Relaxed point defects in AlLiTe2 (R3)

Each is one defect in a periodic cell, named by the atoms that it adds and removes. Nearby atoms may have rearranged, and its site needn't be the most stable one. Unless it was free, the lattice is the bulk crystal's, which may come from another functional.

One Al vacancy (Al14Li15Te30), relaxed in r2SCAN+rVV10:
59
Lattice="5.6586 9.8009 0 5.6586 -9.8009 0 0 13.0679 -19.0331" pbc="T T T"
Te 4.735 4.853 -18.57
Te 6.591 18.365 -18.486
Te 10.153 11.895 -18.378
Te 2.822 12.622 -18.426
Te 7.74 7.28 -17.72
Te 6.584 12.665 -17.684
Li 5.06 6.513 -16.219
Li 4.113 12.059 -16.083
Li 8.571 11.075 -16.017
Al 6.728 18.458 -15.8
Al 6.796 14.072 -15.481
Al 8.719 6.74 -15.331
Te 2.436 6.513 -15.179
Te 9.994 8.933 -14.725
Te 4.351 14.397 -14.623
Te 2.465 10.5 -14.535
Te 6.555 6.287 -13.905
Te 8.214 12.635 -13.74
Li 8.105 3.962 -12.529
Li 2.862 5.398 -12.461
Li 10.208 9.058 -11.978
Al 2.901 10.026 -11.95
Al 6.361 7.414 -11.516
Al 6.953 11.877 -11.534
Te 4.383 12.044 -11.234
Te 3.788 7.694 -11.084
Te 7.788 9.492 -10.795
Te 6.326 0.831 -10.69
Te 7.531 5.475 -10.229
Te 1.946 4.065 -9.919
Li 4.919 13.347 -8.684
Li 3.706 7.622 -8.336
Li 8.547 8.903 -8.184
Al 6.542 0.846 -8.046
Al 7.19 5.078 -7.668
Al 3.028 3.572 -7.56
Te 8.199 2.71 -7.234
Te 4.112 1.267 -7.057
Te 7.115 -1.498 -7.03
Te 4.716 5.508 -6.911
Te 8.877 6.74 -6.538
Te 0.843 3.736 -6.116
Li 9.535 2.68 -4.815
Al 7.282 -1.174 -4.425
Li 3.207 0.684 -4.435
Li 4.938 6.144 -4.291
Al 3.454 -2.924 -3.903
Al 6.745 -5.431 -3.596
Te 8.915 0.483 -3.338
Te 4.994 -0.939 -3.172
Te 2.559 6.456 -3.081
Te 6.76 7.736 -3.07
Te 4.272 -5.156 -2.733
Te 2.566 2.512 -2.424
Li 8.59 2.483 -1.56
Li 7.779 -1.06 -1.277
Li 3.905 4.623 -0.737
Al 6.765 7.699 -0.468
Al 1.669 1.811 -0.069
